Relaxed structures from a DFT study of CH3NH adsorbed on Si-terminated tetragonal MoSi2(112)

They can include metastable forms and reference structures, such as a clean host or a free molecule. Learned potentials proposed many of the starting structures, and made any amorphous part.

A slab (CH4Mo24NSi60), relaxed in rev-vdW-DF2 with the first 48 atoms held:
90
Lattice="12.8556 0 0 -3.222 9.6417 0 0 0 25" pbc="T T F"
Si 3.178 3.18 6
Si 9.606 3.18 6
Si -0.039 6.394 6
Si 6.389 6.394 6
Si 3.172 9.608 6
Si 9.6 9.608 6
Si 5.609 2.397 6.673
Si 12.036 2.397 6.673
Si 2.392 5.611 6.673
Si 8.82 5.611 6.673
Si -0.825 8.825 6.673
Si 5.603 8.825 6.673
Mo 1.581 1.583 7.321
Mo 8.009 1.583 7.321
Mo 4.793 4.797 7.321
Mo 11.22 4.797 7.321
Mo 1.576 8.011 7.321
Mo 8.004 8.011 7.321
Si 3.982 0.769 7.968
Si 10.41 0.769 7.968
Si 0.765 3.983 7.968
Si 7.193 3.983 7.968
Si 3.977 7.197 7.968
Si 10.404 7.197 7.968
Si 3.196 3.199 8.641
Si 9.624 3.199 8.641
Si -0.02 6.413 8.641
Si 6.407 6.413 8.641
Si 3.191 9.627 8.641
Si 9.619 9.627 8.641
Mo 5.597 2.385 9.289
Mo 12.024 2.385 9.289
Mo 2.38 5.599 9.289
Mo 8.808 5.599 9.289
Mo -0.836 8.813 9.289
Mo 5.591 8.813 9.289
Si 1.57 1.571 9.937
Si 7.997 1.571 9.937
Si 4.781 4.785 9.937
Si 11.209 4.785 9.937
Si 1.564 7.999 9.937
Si 7.992 7.999 9.937
Si 4 0.787 10.609
Si 10.428 0.787 10.609
Si 0.784 4.001 10.609
Si 7.212 4.001 10.609
Si 3.995 7.215 10.609
Si 10.423 7.215 10.609
Mo 3.189 3.188 11.258
Mo 9.623 3.187 11.255
Mo -0.026 6.406 11.26
Mo 6.397 6.408 11.257
Mo 3.181 9.617 11.255
Mo 9.613 9.617 11.262
Si 12.032 2.406 11.847
Si 2.393 5.618 11.847
Si 8.825 5.619 11.843
Si -0.826 8.834 11.846
Si 5.601 8.835 11.844
Si 5.617 2.4 11.853
Si 1.59 1.569 12.725
Si 4.807 4.773 12.745
Si 11.225 4.786 12.736
Si 1.592 8 12.728
Si 8.007 7.998 12.732
Si 8.002 1.575 12.778
Mo 4.029 0.813 13.177
Mo 10.451 0.805 13.165
Mo 0.807 4.02 13.164
Mo 7.231 4.014 13.152
Mo -2.41 7.236 13.173
Mo 4.018 7.234 13.168
Si 3.202 9.603 13.844
Si 3.212 3.137 13.851
Si 9.639 3.156 13.855
Si 0.005 6.358 13.856
Si 6.421 6.364 13.856
Si 9.638 9.575 13.86
Si -0.609 2.301 14.316
Si 2.63 5.493 14.315
Si 8.963 5.543 14.306
Si -0.591 8.728 14.309
Si 5.764 8.767 14.316
Si 5.794 2.373 14.486
N 5.758 2.428 16.204
H 4.354 0.912 16.538
H 6.356 3.121 16.651
C 4.993 1.593 17.119
H 5.649 0.979 17.76
H 4.338 2.198 17.768

A slab (CH4Mo24NSi60), relaxed in rev-vdW-DF2 with the first 48 atoms held:
90
Lattice="12.8556 0 0 -3.222 9.6417 0 0 0 25" pbc="T T F"
Si 3.178 3.18 6
Si 9.606 3.18 6
Si -0.039 6.394 6
Si 6.389 6.394 6
Si 3.172 9.608 6
Si 9.6 9.608 6
Si 5.609 2.397 6.673
Si 12.036 2.397 6.673
Si 2.392 5.611 6.673
Si 8.82 5.611 6.673
Si -0.825 8.825 6.673
Si 5.603 8.825 6.673
Mo 1.581 1.583 7.321
Mo 8.009 1.583 7.321
Mo 4.793 4.797 7.321
Mo 11.22 4.797 7.321
Mo 1.576 8.011 7.321
Mo 8.004 8.011 7.321
Si 3.982 0.769 7.968
Si 10.41 0.769 7.968
Si 0.765 3.983 7.968
Si 7.193 3.983 7.968
Si 3.977 7.197 7.968
Si 10.404 7.197 7.968
Si 3.196 3.199 8.641
Si 9.624 3.199 8.641
Si -0.02 6.413 8.641
Si 6.407 6.413 8.641
Si 3.191 9.627 8.641
Si 9.619 9.627 8.641
Mo 5.597 2.385 9.289
Mo 12.024 2.385 9.289
Mo 2.38 5.599 9.289
Mo 8.808 5.599 9.289
Mo -0.836 8.813 9.289
Mo 5.591 8.813 9.289
Si 1.57 1.571 9.937
Si 7.997 1.571 9.937
Si 4.781 4.785 9.937
Si 11.209 4.785 9.937
Si 1.564 7.999 9.937
Si 7.992 7.999 9.937
Si 4 0.787 10.609
Si 10.428 0.787 10.609
Si 0.784 4.001 10.609
Si 7.212 4.001 10.609
Si 3.995 7.215 10.609
Si 10.423 7.215 10.609
Mo 3.179 3.191 11.27
Mo 9.617 3.187 11.261
Mo -0.023 6.392 11.268
Mo 6.399 6.402 11.261
Mo 3.182 9.617 11.262
Mo 9.614 9.626 11.283
Si 12.021 2.43 11.826
Si 5.6 8.83 11.848
Si 5.611 2.402 11.857
Si 2.384 5.609 11.87
Si 8.831 5.609 11.857
Si -0.821 8.828 11.862
Si 1.601 1.567 12.721
Si 8.017 1.572 12.732
Si 4.816 4.794 12.716
Si 1.6 8 12.722
Si 8.001 7.983 12.706
Si 11.226 4.77 12.757
Mo 4.028 0.812 13.173
Mo 10.441 0.804 13.161
Mo 0.812 4.028 13.217
Mo 7.239 4.027 13.169
Mo -2.4 7.228 13.172
Mo 4.03 7.245 13.165
Si 3.253 3.158 13.845
Si 0.026 6.378 13.841
Si 9.655 3.155 13.863
Si 6.439 6.377 13.862
Si 9.636 9.489 13.875
Si 3.222 9.579 13.862
Si -0.514 2.093 14.234
Si 5.85 2.296 14.343
Si 5.811 8.746 14.327
Si 2.702 5.507 14.369
Si 8.997 5.544 14.352
Si -0.543 8.694 14.353
N 0.089 3.252 15.432
H -0.613 3.931 15.744
H 1.708 2.109 16.151
C 1.031 2.898 16.509
H 1.635 3.774 16.79
H 0.493 2.527 17.396

A slab (CH4Mo24NSi60), relaxed in rev-vdW-DF2 with the first 48 atoms held:
90
Lattice="12.8556 0 0 -3.222 9.6417 0 0 0 25" pbc="T T F"
Si 3.178 3.18 6
Si 9.606 3.18 6
Si -0.039 6.394 6
Si 6.389 6.394 6
Si 3.172 9.608 6
Si 9.6 9.608 6
Si 5.609 2.397 6.673
Si 12.036 2.397 6.673
Si 2.392 5.611 6.673
Si 8.82 5.611 6.673
Si -0.825 8.825 6.673
Si 5.603 8.825 6.673
Mo 1.581 1.583 7.321
Mo 8.009 1.583 7.321
Mo 4.793 4.797 7.321
Mo 11.22 4.797 7.321
Mo 1.576 8.011 7.321
Mo 8.004 8.011 7.321
Si 3.982 0.769 7.968
Si 10.41 0.769 7.968
Si 0.765 3.983 7.968
Si 7.193 3.983 7.968
Si 3.977 7.197 7.968
Si 10.404 7.197 7.968
Si 3.196 3.199 8.641
Si 9.624 3.199 8.641
Si -0.02 6.413 8.641
Si 6.407 6.413 8.641
Si 3.191 9.627 8.641
Si 9.619 9.627 8.641
Mo 5.597 2.385 9.289
Mo 12.024 2.385 9.289
Mo 2.38 5.599 9.289
Mo 8.808 5.599 9.289
Mo -0.836 8.813 9.289
Mo 5.591 8.813 9.289
Si 1.57 1.571 9.937
Si 7.997 1.571 9.937
Si 4.781 4.785 9.937
Si 11.209 4.785 9.937
Si 1.564 7.999 9.937
Si 7.992 7.999 9.937
Si 4 0.787 10.609
Si 10.428 0.787 10.609
Si 0.784 4.001 10.609
Si 7.212 4.001 10.609
Si 3.995 7.215 10.609
Si 10.423 7.215 10.609
Mo 3.19 3.192 11.26
Mo 9.613 3.195 11.257
Mo -0.026 6.404 11.261
Mo 6.398 6.404 11.255
Mo 3.183 9.616 11.258
Mo 9.618 9.615 11.255
Si 5.609 2.404 11.847
Si 12.042 2.405 11.843
Si 2.391 5.62 11.846
Si 8.818 5.622 11.844
Si -0.829 8.833 11.847
Si 5.612 8.828 11.853
Si 1.586 1.572 12.737
Si 8.023 1.559 12.744
Si 4.809 4.786 12.729
Si 11.223 4.785 12.731
Si 1.584 7.997 12.724
Si 7.997 8.002 12.778
Mo 4.023 0.806 13.164
Mo 10.448 0.8 13.152
Mo 0.807 4.022 13.173
Mo 7.235 4.02 13.168
Mo -2.41 7.232 13.165
Mo 4.023 7.242 13.177
Si 6.419 6.39 13.843
Si 3.222 3.145 13.857
Si 9.638 3.15 13.856
Si -0.001 6.362 13.86
Si 3.206 9.564 13.851
Si 9.634 9.584 13.855
Si -0.676 2.33 14.306
Si 5.847 2.278 14.316
Si 2.624 5.515 14.309
Si 8.981 5.552 14.316
Si -0.617 8.731 14.316
Si 5.79 8.799 14.486
N 5.752 8.858 16.204
H 4.363 7.329 16.539
H 6.342 9.558 16.65
C 4.977 8.034 17.12
H 4.297 8.642 17.739
H 5.627 7.445 17.789

A slab (CH4Mo24NSi60), relaxed in rev-vdW-DF2 with the first 48 atoms held:
90
Lattice="12.8556 0 0 -3.222 9.6417 0 0 0 25" pbc="T T F"
Si 3.178 3.18 6
Si 9.606 3.18 6
Si -0.039 6.394 6
Si 6.389 6.394 6
Si 3.172 9.608 6
Si 9.6 9.608 6
Si 5.609 2.397 6.673
Si 12.036 2.397 6.673
Si 2.392 5.611 6.673
Si 8.82 5.611 6.673
Si -0.825 8.825 6.673
Si 5.603 8.825 6.673
Mo 1.581 1.583 7.321
Mo 8.009 1.583 7.321
Mo 4.793 4.797 7.321
Mo 11.22 4.797 7.321
Mo 1.576 8.011 7.321
Mo 8.004 8.011 7.321
Si 3.982 0.769 7.968
Si 10.41 0.769 7.968
Si 0.765 3.983 7.968
Si 7.193 3.983 7.968
Si 3.977 7.197 7.968
Si 10.404 7.197 7.968
Si 3.196 3.199 8.641
Si 9.624 3.199 8.641
Si -0.02 6.413 8.641
Si 6.407 6.413 8.641
Si 3.191 9.627 8.641
Si 9.619 9.627 8.641
Mo 5.597 2.385 9.289
Mo 12.024 2.385 9.289
Mo 2.38 5.599 9.289
Mo 8.808 5.599 9.289
Mo -0.836 8.813 9.289
Mo 5.591 8.813 9.289
Si 1.57 1.571 9.937
Si 7.997 1.571 9.937
Si 4.781 4.785 9.937
Si 11.209 4.785 9.937
Si 1.564 7.999 9.937
Si 7.992 7.999 9.937
Si 4 0.787 10.609
Si 10.428 0.787 10.609
Si 0.784 4.001 10.609
Si 7.212 4.001 10.609
Si 3.995 7.215 10.609
Si 10.423 7.215 10.609
Mo 3.191 3.19 11.262
Mo 9.614 3.189 11.255
Mo -0.021 6.401 11.255
Mo 6.4 6.402 11.258
Mo 3.185 9.62 11.26
Mo 9.608 9.622 11.257
Si 5.607 2.406 11.846
Si 12.034 2.408 11.844
Si 2.388 5.62 11.847
Si -0.819 8.832 11.843
Si 5.604 8.832 11.847
Si 8.828 5.614 11.854
Si 1.584 1.571 12.731
Si 8.025 1.571 12.728
Si 4.801 4.783 12.724
Si 1.581 8 12.737
Si 8.018 7.986 12.744
Si 11.214 4.788 12.777
Mo 4.023 0.808 13.173
Mo 10.452 0.806 13.168
Mo 0.806 4.019 13.165
Mo 7.24 4.027 13.177
Mo -2.413 7.228 13.152
Mo 4.018 7.234 13.164
Si 9.637 3.173 13.842
Si 3.216 3.147 13.86
Si 6.424 6.349 13.852
Si -0.005 6.37 13.856
Si 3.217 9.572 13.857
Si 9.633 9.577 13.856
Si -0.655 2.337 14.316
Si 5.842 2.3 14.309
Si 2.602 5.516 14.316
Si 5.844 8.704 14.315
Si -0.68 8.757 14.306
Si 9.015 5.578 14.486
N 8.986 5.627 16.204
H 7.645 4.056 16.541
H 9.565 6.337 16.651
C 8.23 4.786 17.12
H 7.523 5.376 17.727
H 8.893 4.226 17.801
